Relaxed structures from a DFT study of interstitial H in amorphous In-Ga oxide (In:Ga = 3:1)

They can include metastable forms and reference structures, such as a clean host or a free molecule. Learned potentials proposed many of the starting structures, and made any amorphous part.

A periodic cell (Ga18HIn54O108, charge +1), relaxed in r2SCAN:
181
Lattice="13.3577 0 0 0 13.3577 0 0 0 13.3577" pbc="T T T"
In 1.01 8.674 0.147
Ga 11.654 10.285 0.078
O 2.224 13.307 0.1
In 0.032 4.666 0.15
O 11.621 5.86 0.405
O 11.568 8.448 0.38
In 8 6.772 0.537
O 8.158 8.791 0.607
O 0.067 10.454 0.591
O 11.826 3.096 0.708
O 2.764 10.039 0.685
In 10.108 4.43 0.79
Ga 11.542 13.153 0.809
O 6.158 5.99 0.959
O 10.643 11.532 0.974
O 3.71 2.439 1.096
Ga 4.34 9.2 1.303
O 13.24 0.077 1.359
In 1.422 1.677 1.43
In 1.377 11.864 1.446
O 6.627 3.038 1.501
In 6.559 11.897 1.468
In 8.333 1.8 1.719
O 1.327 4.498 1.736
O 4.923 13.118 1.756
O 1.148 7.61 1.853
In 2.672 6.096 1.967
O 9.395 6.175 2.048
O 10.416 0.636 2.087
In 11.369 7.185 2.186
O 5.472 10.279 2.201
Ga 4.969 3.139 2.318
O 4.097 7.662 2.274
Ga 8.339 9.104 2.365
O 7.757 0.03 2.48
O 9.499 3.325 2.592
In 11.447 2.337 2.789
O 8.01 10.834 2.808
O 2.238 0.378 2.946
O 4.325 4.802 2.881
In 9.697 12.109 2.91
In 5.75 6.469 3.026
O 0.128 2.358 3.131
O 9.831 8.502 3.275
O 0.985 10.902 3.32
O 12.077 5.526 3.378
O 7.112 8.148 3.468
In 1.071 8.804 3.477
In 4.214 0.312 3.66
In 0.516 4.378 3.697
O 11.216 11.058 3.805
O 12.459 8.219 3.897
O 4.917 2.261 3.969
O 1.908 5.949 4.059
In 6.26 10.285 4.147
O 7.307 5.376 4.218
Ga 7.35 0.177 4.347
In 8.78 6.884 4.349
Ga 12.924 11.47 4.36
O 5.817 12.515 4.492
O 12.873 13.263 4.519
In 8.688 3.665 4.612
In 1.253 1.106 4.701
O 7.456 1.98 4.691
O 10.779 2.461 4.828
O 8.886 12.681 4.848
In 3.4 4.791 4.898
O 4.347 10.056 4.912
O 1.994 3.149 4.971
O 4.798 6.596 5.044
In 10.924 9.369 5.009
In 12.348 6.539 5.257
O 1.915 8.664 5.271
O 3.073 0.113 5.656
Ga 5.96 2.713 5.698
O 10.458 7.401 5.693
In 11.537 0.798 5.831
O 13.002 4.589 5.811
O 9.746 4.977 5.787
In 3.832 8.235 5.846
O 7.524 10.267 5.797
O 12.771 10.41 5.925
In 3.918 11.544 6.205
O 4.722 4.024 6.253
In 6.217 5.738 6.405
Ga 8.888 11.58 6.379
O 0.167 1.595 6.517
O 7.758 7.272 6.481
In 11.245 3.784 6.633
O 7.286 3.906 6.603
O 10.061 10.182 6.739
O 5.578 1.331 6.833
In 1.114 3.442 6.921
O 10.581 12.725 6.924
O 13.247 7.403 7.041
Ga 7.134 8.974 7.031
In 0.945 9.364 6.974
O 2.327 5.159 7.195
O 5.322 8.827 7.269
O 2.301 10.903 7.376
In 9.519 6.439 7.467
In 3.671 0.954 7.589
O 10.995 1.987 7.621
O 2.635 7.966 7.743
O 5.055 12.355 7.698
Ga 1.405 6.585 7.809
In 11.696 11.161 7.834
O 8.034 12.483 7.756
Ga 6.652 0.323 7.996
O 13.331 12.561 8.012
O 11.258 5.345 8.15
O 5.129 6.134 8.209
O 7.994 1.679 8.35
O 2.639 2.637 8.294
In 9.614 0.455 8.521
In 3.948 4.433 8.5
In 12.833 1.161 8.633
O 13.237 3.3 8.747
O 10.226 8.005 8.72
O 7.765 9.467 8.697
Ga 1.523 11.901 8.704
In 7.495 3.635 8.77
O 13.076 9.711 8.793
In 4.407 8.007 8.994
O 5.471 3.207 9.112
O 8.43 5.496 9.084
In 12.209 7.584 9.128
O 2.847 13.15 9.168
H 7.203 10.092 9.301
O 0.644 6.453 9.484
Ga 9.467 9.493 9.542
O 10.299 11.119 9.543
O 11.326 0.197 9.656
In 4.79 11.749 9.684
O 5.995 0.243 9.796
O 3.983 9.862 9.851
In 11.639 4.44 9.976
In 1.407 3.106 10.21
O 6.643 10.835 10.496
O 1.179 11.496 10.497
O 0.543 1.246 10.631
O 2.765 4.563 10.563
Ga 13.356 10.037 10.749
In 5.532 2.113 10.841
In 8.811 6.622 10.821
O 3.89 7.165 10.826
O 10.726 2.79 10.91
O 7.647 2.929 10.919
O 9.061 0.139 11.001
O 10.939 6.225 10.961
O 12.322 8.487 11.033
Ga 10.869 12.428 11.008
O 8.963 8.752 11.147
In 1.947 6.548 11.165
In 2.143 13.297 11.289
O 13.115 4.062 11.408
In 7.168 12.684 11.431
Ga 9.179 1.98 11.466
O 1.583 8.994 11.536
O 3.522 1.758 11.568
O 11.913 11.038 11.732
O 3.96 12.093 11.688
O 6.973 7.174 11.841
In 3.44 9.996 11.854
In 12.433 2.099 12.112
O 5.266 4.145 12.097
In 7.13 9.423 12.128
Ga 11.913 7.159 12.311
O 11.352 0.355 12.443
O 6.201 0.914 12.518
In 5.053 6.501 12.469
O 0.431 6.656 12.605
In 3.26 3.666 12.707
O 8.724 5.216 12.69
In 7.111 3.797 12.922
O 5.02 8.895 12.908
O 1.19 2.769 13.026
O 7.345 11.386 13.042
O 3.131 5.778 13.191
In 4.285 0.531 13.328
O 8.943 2.545 13.256

A periodic cell (Ga18HIn54O108, charge +1), relaxed in HSE06:
181
Lattice="13.3577 0 0 0 13.3577 0 0 0 13.3577" pbc="T T T"
In 1.036 8.658 0.13
Ga 11.637 10.261 0.053
O 2.24 13.285 0.098
In 0.038 4.659 0.155
O 11.645 5.846 0.399
O 11.532 8.431 0.383
In 7.987 6.757 0.538
O 0.064 10.424 0.509
O 8.133 8.772 0.625
O 11.817 3.099 0.702
O 2.768 10.046 0.68
In 10.113 4.434 0.763
Ga 11.565 13.136 0.798
O 6.144 6.029 0.98
O 10.664 11.523 0.971
O 3.739 2.451 1.088
Ga 4.344 9.211 1.31
O 13.266 0.024 1.366
In 1.409 1.629 1.429
In 1.371 11.802 1.382
O 6.65 3.043 1.486
In 6.557 11.903 1.483
In 8.351 1.805 1.693
O 1.312 4.549 1.74
O 1.189 7.64 1.849
O 4.935 13.131 1.757
In 2.682 6.107 1.97
O 9.411 6.153 1.979
O 10.447 0.623 2.076
In 11.334 7.158 2.182
O 5.461 10.298 2.224
Ga 4.994 3.151 2.31
O 4.101 7.672 2.279
Ga 8.314 9.097 2.378
O 7.775 0.053 2.464
O 9.508 3.315 2.581
In 11.451 2.336 2.775
O 8.014 10.838 2.8
O 4.343 4.807 2.886
In 9.706 12.105 2.893
O 2.275 0.438 2.97
In 5.746 6.487 3.036
O 0.128 2.37 3.109
O 9.798 8.469 3.295
O 0.956 10.879 3.264
O 12.083 5.536 3.388
O 7.092 8.167 3.497
In 1.05 8.794 3.482
In 4.238 0.337 3.661
In 0.518 4.388 3.69
O 11.214 11.053 3.796
O 12.445 8.204 3.893
O 4.957 2.273 3.963
O 1.928 5.936 4.059
O 7.333 5.403 4.205
In 6.253 10.337 4.162
Ga 7.377 0.215 4.33
Ga 12.926 11.466 4.332
In 8.727 6.944 4.436
O 5.847 12.554 4.466
O 12.92 13.252 4.529
In 8.687 3.704 4.56
In 1.27 1.125 4.697
O 7.483 2.008 4.737
O 10.816 2.449 4.81
O 8.885 12.671 4.817
In 3.41 4.773 4.876
O 1.979 3.164 4.974
In 10.934 9.362 4.992
O 4.371 10.085 4.973
O 4.802 6.598 5.058
In 12.323 6.531 5.26
O 1.93 8.7 5.255
O 3.089 0.12 5.666
Ga 5.973 2.727 5.732
O 10.45 7.396 5.711
In 11.588 0.802 5.815
O 12.989 4.591 5.814
O 9.724 4.953 5.802
In 3.835 8.244 5.838
O 7.513 10.262 5.801
O 12.778 10.407 5.902
O 4.703 4.025 6.25
In 3.87 11.558 6.237
Ga 8.886 11.581 6.347
In 6.182 5.754 6.449
O 0.196 1.587 6.521
O 7.758 7.264 6.511
In 11.233 3.776 6.611
O 7.247 3.945 6.646
O 10.07 10.197 6.694
O 5.571 1.349 6.869
In 1.102 3.442 6.922
O 10.6 12.735 6.881
O 13.248 7.403 7.029
Ga 7.125 8.976 7.039
In 0.936 9.361 6.957
O 2.302 5.144 7.235
O 5.329 8.763 7.277
O 2.26 10.91 7.384
In 9.527 6.417 7.496
In 3.662 0.95 7.595
O 11.015 1.983 7.587
O 2.633 7.963 7.72
O 5.037 12.353 7.711
O 8.045 12.524 7.702
Ga 1.398 6.589 7.804
In 11.683 11.16 7.81
Ga 6.654 0.334 8.009
O 13.292 12.567 8.037
O 11.227 5.288 8.158
O 5.097 6.111 8.238
O 2.641 2.633 8.289
In 9.626 0.484 8.433
O 7.998 1.691 8.381
In 3.937 4.406 8.495
In 12.815 1.162 8.646
O 10.253 8.002 8.712
O 7.781 9.49 8.685
Ga 1.491 11.913 8.71
O 13.236 3.284 8.752
In 7.478 3.643 8.791
O 13.071 9.717 8.784
In 4.378 7.985 8.997
O 8.414 5.502 9.107
In 12.233 7.633 9.136
O 5.466 3.218 9.153
O 2.818 13.159 9.155
H 7.223 10.089 9.3
O 0.645 6.486 9.483
Ga 9.477 9.482 9.541
O 10.309 11.106 9.514
O 11.27 0.23 9.645
In 4.811 11.729 9.687
O 6.008 0.224 9.803
O 4.018 9.842 9.849
In 11.634 4.447 9.994
In 1.396 3.101 10.199
O 6.654 10.832 10.513
O 1.153 11.515 10.498
O 0.552 1.25 10.638
O 2.743 4.543 10.583
In 5.529 2.085 10.844
In 8.799 6.612 10.842
O 3.877 7.155 10.84
Ga 13.35 10.055 10.761
O 10.727 2.797 10.921
O 7.645 2.901 10.926
O 10.93 6.227 10.976
O 12.338 8.492 11.048
Ga 10.847 12.442 10.994
O 9.065 0.111 11.086
O 8.94 8.735 11.129
In 1.947 6.524 11.161
In 2.157 13.294 11.281
O 13.118 4.054 11.412
Ga 9.187 1.963 11.46
O 1.595 9.014 11.535
In 7.17 12.669 11.453
O 3.532 1.748 11.585
O 11.867 11.032 11.713
O 3.94 12.072 11.652
In 3.453 9.985 11.842
O 6.963 7.173 11.857
In 12.434 2.109 12.113
O 5.273 4.149 12.117
In 7.124 9.416 12.143
Ga 11.919 7.154 12.318
O 11.41 0.349 12.438
O 6.183 0.892 12.51
In 5.052 6.483 12.475
O 0.445 6.656 12.599
In 3.266 3.66 12.713
O 8.703 5.207 12.681
In 7.118 3.774 12.9
O 5.014 8.912 12.914
O 1.189 2.763 13.062
O 7.311 11.374 13.059
O 8.952 2.546 13.246
O 3.146 5.761 13.204
In 4.282 0.553 13.349

A periodic cell (Ga18HIn54O108, charge +1), relaxed in r2SCAN:
181
Lattice="13.3577 0 0 0 13.3577 0 0 0 13.3577" pbc="T T T"
In 8.37 6.781 0.027
O 0.089 10.633 0.028
O 2.181 13.306 0.019
O 8.766 2.36 0.139
In 0.933 8.726 0.121
Ga 11.614 10.354 0.18
In 13.261 4.654 0.255
O 11.584 5.927 0.509
O 11.768 8.537 0.522
O 8.343 8.792 0.47
O 2.754 10.038 0.63
O 6.471 6.017 0.694
O 11.729 3.114 0.907
In 10.071 4.406 1.044
Ga 11.492 13.24 0.97
O 3.547 2.457 1.052
O 10.756 11.551 1.235
Ga 4.355 9.191 1.25
In 1.329 11.839 1.343
O 13.232 0.039 1.416
In 1.35 1.635 1.382
O 6.511 3.068 1.585
In 6.537 11.93 1.569
O 1.359 4.52 1.695
O 4.902 13.156 1.714
O 1.191 7.636 1.79
In 2.704 6.113 1.87
O 9.367 6.255 1.98
In 8.198 1.926 2.096
O 4.214 7.595 2.123
Ga 8.418 9.071 2.237
O 5.456 10.268 2.179
O 10.392 0.647 2.269
Ga 4.827 3.073 2.29
In 11.411 7.149 2.257
O 7.744 13.356 2.566
O 4.355 4.81 2.768
In 5.879 6.387 2.79
O 8.03 10.774 2.769
O 2.228 0.261 2.861
In 11.45 2.341 2.923
O 9.492 3.397 2.867
In 9.662 12.125 3.039
O 0.756 10.709 3.099
O 0.167 2.305 3.152
O 9.886 8.509 3.225
O 7.149 8.119 3.312
O 12.072 5.349 3.39
In 1.066 8.641 3.519
In 4.188 0.205 3.623
In 0.596 4.325 3.674
O 4.929 2.146 3.911
O 1.913 5.994 3.989
O 12.47 8.04 3.972
O 11.098 11.007 3.984
In 8.766 6.853 4.12
In 6.331 10.14 4.105
O 7.351 5.349 4.193
Ga 12.868 11.358 4.321
Ga 7.27 0.101 4.422
O 7.549 1.945 4.521
O 5.782 12.382 4.451
O 12.912 13.141 4.531
In 1.284 0.996 4.611
O 2.122 3.142 4.799
In 3.459 4.85 4.78
O 4.402 9.939 4.827
O 10.812 2.242 4.91
O 4.851 6.578 4.882
In 9.05 3.432 5.049
O 8.777 12.614 4.962
In 10.928 9.226 5.05
In 12.294 6.291 5.293
O 2.003 8.676 5.252
Ga 6.067 2.625 5.536
O 10.39 7.186 5.561
O 3.128 13.324 5.558
In 3.914 8.148 5.814
O 7.597 10.125 5.773
O 12.779 10.294 5.905
In 11.725 0.731 5.959
O 4.905 4.004 6.015
O 13.103 4.473 5.953
In 3.969 11.401 6.135
In 6.342 5.666 6.157
O 10.159 4.672 6.369
O 7.807 7.172 6.424
Ga 8.923 11.468 6.399
O 0.409 1.412 6.506
O 7.465 3.796 6.543
O 5.795 1.207 6.683
In 1.386 3.273 6.799
O 10.082 10.053 6.787
In 0.975 9.299 6.919
O 10.576 12.648 6.92
O 13.29 7.255 7.026
Ga 7.196 8.856 7.037
O 2.46 5.139 7.056
O 5.359 8.869 7.215
O 2.322 10.855 7.337
In 3.814 0.807 7.448
In 9.492 6.336 7.417
In 11.702 3.812 7.453
O 5.048 12.319 7.63
Ga 1.544 6.546 7.719
O 2.723 7.954 7.706
O 11.225 1.824 7.755
O 3.029 2.597 7.93
In 11.632 11.033 7.89
O 7.955 12.12 7.913
Ga 6.752 0.24 8.002
O 5.238 6.136 7.955
In 4.194 4.342 8.112
O 13.256 12.428 8.098
O 8.167 1.488 8.269
O 0.134 3.179 8.524
In 9.811 0.332 8.622
O 10.3 7.739 8.675
O 7.816 9.043 8.735
O 13.136 9.548 8.725
Ga 1.535 11.838 8.665
In 13.035 1.064 8.794
In 7.7 3.477 8.764
In 4.546 7.981 8.938
O 5.658 3.278 9.036
O 11.732 5.252 9.098
In 12.281 7.438 9.095
O 2.803 13.132 9.102
O 8.81 5.227 9.201
O 10.057 11.523 9.425
O 0.894 6.509 9.478
Ga 8.357 10.697 9.455
In 4.777 11.774 9.621
O 5.918 0.343 9.718
O 11.421 0.304 9.934
O 4.141 9.826 9.895
In 0.322 4.481 10.066
In 8.863 7.764 10.213
O 6.748 11.107 10.392
O 1.258 11.324 10.459
Ga 0.379 9.71 10.559
O 0.506 1.276 10.697
O 4.127 6.95 10.674
In 5.462 2.248 10.795
In 10.324 4.794 10.789
O 2.222 4.55 10.86
O 10.482 2.727 10.981
O 7.619 2.862 10.954
O 12.417 8.481 11.011
O 8.904 9.681 11.069
In 2.147 0.109 11.198
O 8.942 0.121 11.155
Ga 10.664 12.575 11.181
In 2.169 6.624 11.34
O 10.305 6.795 11.532
O 1.806 8.819 11.516
H 10.102 10.283 11.542
In 6.976 12.869 11.528
O 3.536 1.762 11.581
O 7.221 7.409 11.591
O 3.995 12.165 11.619
Ga 9.044 1.901 11.722
O 12.41 4.284 11.668
In 3.49 10.108 11.861
O 10.923 10.868 11.885
In 12.374 2.095 11.998
O 5.212 4.13 12.087
In 7.087 9.578 12.213
In 5.236 6.434 12.359
Ga 11.895 7.259 12.435
O 6.111 1.097 12.533
O 11.299 0.38 12.595
In 3.038 3.64 12.576
O 0.398 6.677 12.6
O 8.857 4.872 12.719
O 5.064 8.943 12.849
O 0.932 2.775 13.039
In 7.047 3.716 13.015
O 3.246 5.866 13.148
O 7.137 11.492 13.064
In 4.224 0.59 13.319

A periodic cell (Ga18HIn54O108, charge +1), relaxed in HSE06:
181
Lattice="13.3577 0 0 0 13.3577 0 0 0 13.3577" pbc="T T T"
O 0.084 10.592 0.022
O 2.207 13.286 0.019
In 8.314 6.781 0.072
In 0.948 8.711 0.101
O 8.742 2.358 0.158
Ga 11.61 10.335 0.163
In 13.237 4.639 0.259
O 11.581 5.926 0.517
O 11.729 8.524 0.507
O 8.331 8.786 0.491
O 2.758 10.049 0.604
O 6.422 6.074 0.714
O 11.703 3.142 0.943
Ga 11.526 13.213 0.97
O 3.548 2.479 1.051
In 10.059 4.421 1.075
Ga 4.361 9.217 1.246
O 10.764 11.538 1.212
In 1.341 11.789 1.298
In 1.342 1.591 1.385
O 13.267 13.339 1.421
O 6.493 3.091 1.574
In 6.537 11.944 1.575
O 1.345 4.561 1.671
O 4.923 13.188 1.717
O 1.219 7.677 1.79
In 2.696 6.135 1.869
O 9.369 6.258 2.006
In 8.161 1.96 2.107
O 4.198 7.625 2.121
O 5.436 10.302 2.199
O 10.448 0.616 2.273
Ga 4.817 3.106 2.294
In 11.398 7.149 2.255
Ga 8.408 9.09 2.252
O 7.775 0.018 2.54
O 4.336 4.833 2.776
In 5.844 6.433 2.81
O 8.03 10.797 2.762
O 2.26 0.316 2.88
In 11.442 2.329 2.921
O 9.478 3.383 2.897
In 9.686 12.117 3.022
O 0.16 2.31 3.134
O 0.777 10.708 3.086
O 9.874 8.511 3.23
O 7.138 8.158 3.323
O 12.089 5.36 3.394
In 1.056 8.648 3.523
In 4.21 0.228 3.626
In 0.599 4.329 3.639
O 4.945 2.162 3.903
O 1.9 5.99 3.974
O 12.466 8.036 3.961
O 11.12 10.993 3.953
In 8.748 6.864 4.115
In 6.323 10.17 4.116
O 7.281 5.432 4.171
Ga 12.882 11.356 4.299
Ga 7.304 0.087 4.391
O 5.805 12.404 4.421
O 7.556 1.924 4.537
In 1.292 1.018 4.6
O 12.952 13.127 4.553
O 2.103 3.17 4.792
In 3.442 4.869 4.78
O 10.826 2.197 4.904
O 4.807 6.596 4.905
O 4.417 9.966 4.882
O 8.791 12.582 4.937
In 10.934 9.223 5.031
In 9.085 3.358 5.095
O 2.001 8.684 5.249
In 12.288 6.286 5.286
Ga 6.069 2.621 5.536
O 10.382 7.169 5.546
O 3.144 13.335 5.556
In 3.909 8.174 5.83
O 7.581 10.114 5.784
O 12.782 10.287 5.882
In 11.769 0.72 5.965
O 4.907 4.013 5.987
O 13.093 4.486 5.977
In 6.325 5.678 6.14
In 3.909 11.421 6.149
O 10.16 4.64 6.381
Ga 8.906 11.453 6.386
O 0.429 1.423 6.488
O 7.462 3.791 6.513
O 7.805 7.151 6.453
O 5.783 1.225 6.713
In 1.383 3.28 6.792
O 10.096 10.063 6.756
In 0.956 9.289 6.907
O 10.586 12.655 6.901
O 13.292 7.249 7.024
O 2.457 5.133 7.063
Ga 7.202 8.842 7.053
O 5.373 8.815 7.237
O 2.277 10.857 7.332
In 9.479 6.301 7.411
In 3.807 0.803 7.456
In 11.72 3.81 7.46
O 5.012 12.315 7.634
O 11.249 1.826 7.742
Ga 1.546 6.543 7.716
O 2.722 7.95 7.703
O 3.04 2.602 7.895
In 11.625 11.038 7.866
O 7.953 12.136 7.889
Ga 6.754 0.25 8.008
O 5.241 6.104 7.96
In 4.216 4.316 8.069
O 13.227 12.442 8.107
O 8.179 1.485 8.284
O 0.152 3.163 8.535
In 9.824 0.327 8.583
O 10.293 7.675 8.683
O 7.858 9.056 8.732
O 13.112 9.538 8.703
Ga 1.508 11.846 8.663
In 13.028 1.066 8.813
In 7.689 3.458 8.763
In 4.535 7.948 8.941
O 5.659 3.283 9.059
O 11.76 5.232 9.098
In 12.28 7.421 9.085
O 2.762 13.15 9.083
O 8.846 5.143 9.174
O 10.053 11.544 9.41
O 0.9 6.495 9.474
Ga 8.364 10.708 9.46
In 4.798 11.752 9.613
O 5.919 0.338 9.717
O 11.386 0.344 9.932
O 4.173 9.805 9.885
In 0.334 4.478 10.059
In 8.895 7.795 10.241
O 6.762 11.125 10.385
O 1.237 11.301 10.435
Ga 0.382 9.687 10.533
O 0.505 1.234 10.707
O 4.123 6.95 10.693
In 5.459 2.24 10.801
In 10.348 4.782 10.759
O 2.194 4.549 10.914
O 10.484 2.744 11.047
O 7.612 2.851 10.97
O 12.426 8.46 10.99
O 8.902 9.699 11.079
In 2.174 0.109 11.189
O 8.944 0.119 11.225
Ga 10.665 12.607 11.187
In 2.165 6.614 11.351
O 10.337 6.757 11.493
O 1.814 8.81 11.504
H 10.13 10.32 11.533
In 6.979 12.866 11.534
O 3.536 1.772 11.594
O 7.247 7.42 11.6
O 3.963 12.144 11.566
Ga 9.04 1.905 11.746
O 12.441 4.266 11.664
In 3.503 10.091 11.836
O 10.939 10.889 11.867
In 12.395 2.09 11.995
O 5.218 4.132 12.102
In 7.099 9.578 12.23
In 5.223 6.409 12.364
Ga 11.893 7.247 12.433
O 6.087 1.079 12.518
O 11.354 0.374 12.601
In 3.033 3.642 12.598
O 0.395 6.69 12.607
O 8.824 4.89 12.784
O 5.074 8.981 12.851
In 7.049 3.704 13.006
O 0.908 2.744 13.075
O 7.092 11.49 13.066
O 3.246 5.867 13.155
In 4.221 0.621 13.343

A periodic cell (Ga18HIn54O108, charge -1), relaxed in r2SCAN:
181
Lattice="13.3577 0 0 0 13.3577 0 0 0 13.3577" pbc="T T T"
Ga 11.656 10.318 0.045
O 2.237 13.313 0.001
O 8.755 2.241 0.073
In 8.31 6.725 0.097
In 1.01 8.694 0.073
In 13.293 4.644 0.25
O 0.137 10.553 0.176
O 11.666 8.525 0.521
O 11.613 5.892 0.577
O 8.287 8.737 0.568
O 6.383 6.074 0.747
O 2.778 10.15 0.68
O 11.763 3.06 0.857
Ga 11.517 13.177 0.861
O 3.566 2.46 1.014
In 10.105 4.378 1.029
O 10.674 11.515 0.988
Ga 4.337 9.255 1.243
In 1.368 1.605 1.339
O 13.258 13.348 1.318
In 1.401 11.815 1.356
O 6.481 3.08 1.52
In 6.563 11.919 1.552
O 1.365 4.487 1.708
O 4.943 13.181 1.673
In 2.649 6.122 1.84
O 1.149 7.639 1.786
O 9.352 6.212 1.955
In 8.148 1.94 2.058
O 4.09 7.675 2.133
O 10.484 0.529 2.232
O 5.459 10.293 2.196
Ga 4.806 3.147 2.255
In 11.398 7.142 2.289
Ga 8.384 9.002 2.335
O 7.789 13.35 2.499
O 2.248 0.272 2.839
O 9.525 3.3 2.756
O 4.229 4.842 2.758
In 5.746 6.486 2.777
O 8.051 10.749 2.761
In 11.431 2.258 2.874
In 9.708 12.052 2.945
O 0.154 2.257 3.111
O 0.843 10.755 3.177
O 12.106 5.381 3.429
O 7.086 8.143 3.396
O 9.817 8.364 3.354
In 1.101 8.676 3.503
In 4.224 0.231 3.584
In 0.545 4.282 3.641
O 11.145 10.88 3.835
O 4.933 2.186 3.855
O 12.489 8.091 3.949
O 1.755 6.022 4.033
O 7.013 5.407 4.065
In 8.714 6.628 4.097
In 6.297 10.167 4.124
Ga 12.857 11.335 4.317
Ga 7.339 0.112 4.361
O 5.828 12.425 4.392
O 7.576 1.953 4.497
O 12.903 13.124 4.525
In 1.284 0.993 4.591
H 9.659 5.122 4.609
O 2.047 3.172 4.808
In 3.356 4.916 4.787
O 4.339 9.991 4.814
O 10.841 2.273 4.89
O 4.681 6.645 4.887
O 8.845 12.598 4.858
In 10.899 9.173 5.073
In 9.103 3.447 5.153
In 12.507 6.378 5.295
O 1.93 8.71 5.3
O 3.115 0 5.513
Ga 6.04 2.685 5.463
O 10.607 7.139 5.76
O 7.533 10.188 5.795
In 3.856 8.223 5.86
O 12.72 10.307 5.925
In 11.752 0.761 5.951
O 4.81 4.028 5.962
O 13.013 4.495 6.068
In 6.259 5.728 6.066
In 3.852 11.426 6.121
O 7.343 3.845 6.416
O 7.859 7.149 6.361
Ga 8.877 11.518 6.352
O 0.443 1.408 6.497
O 5.736 1.281 6.642
O 10 10.074 6.733
In 1.348 3.294 6.83
O 10.585 12.659 6.864
Ga 7.234 8.838 7.004
In 0.898 9.324 6.986
O 9.782 4.356 7.079
O 2.432 5.156 7.084
O 0 7.321 7.11
O 5.394 8.855 7.187
In 3.783 0.815 7.441
O 2.263 10.847 7.372
In 9.559 6.406 7.462
In 11.686 3.832 7.595
O 4.967 12.34 7.568
O 11.267 1.803 7.734
Ga 1.595 6.585 7.797
O 2.751 7.999 7.759
In 11.565 11.047 7.831
O 7.985 12.37 7.77
Ga 6.782 0.425 7.932
O 3.025 2.614 7.938
O 5.249 6.151 7.905
In 4.222 4.344 8.063
O 13.248 12.417 8.116
O 8.203 1.653 8.207
In 9.75 0.338 8.548
O 0.141 3.167 8.592
In 7.814 3.655 8.647
O 7.812 8.963 8.725
Ga 1.502 11.813 8.733
In 13.026 1.045 8.804
O 10.331 7.791 8.775
O 12.935 9.664 8.793
In 4.611 7.981 8.941
O 5.756 3.372 8.982
O 2.755 13.139 9.096
O 11.764 5.302 9.205
In 12.311 7.498 9.2
O 8.723 5.467 9.395
O 10.006 11.457 9.406
O 0.916 6.527 9.524
O 5.921 0.389 9.629
Ga 8.423 10.511 9.599
In 4.841 11.771 9.553
O 11.369 0.268 9.83
O 4.217 9.831 9.869
In 0.325 4.517 10.11
In 8.81 7.614 10.264
O 6.799 11.151 10.296
O 1.221 11.302 10.526
O 4.198 6.863 10.622
O 0.464 1.212 10.728
In 5.505 2.271 10.691
Ga 13.11 10.165 10.685
O 2.242 4.554 10.848
In 10.319 4.798 10.842
O 10.511 2.728 10.925
O 7.681 2.841 10.886
O 8.97 0.063 11.08
O 12.535 8.45 11.121
O 8.827 9.53 11.148
Ga 10.718 12.506 11.086
In 2.165 0.117 11.188
In 2.221 6.64 11.34
O 3.575 1.769 11.521
In 6.999 12.861 11.473
O 10.326 6.763 11.609
O 11.664 10.996 11.626
O 4.028 12.179 11.55
Ga 9.101 1.839 11.652
O 12.409 4.258 11.701
O 7.172 7.317 11.669
O 2.012 8.71 11.652
In 3.491 10.131 11.816
In 12.376 2.101 12.026
O 5.248 4.099 12.047
In 5.261 6.355 12.332
In 7.087 9.516 12.303
O 11.232 0.407 12.526
O 6.141 1.115 12.452
In 3.064 3.628 12.54
Ga 11.904 7.233 12.495
O 0.403 6.605 12.617
O 8.841 4.823 12.747
In 7.083 3.581 12.92
O 5.06 9.009 12.863
O 0.976 2.771 13.015
O 7.1 11.492 13.024
O 3.265 5.814 13.15
In 4.271 0.612 13.272
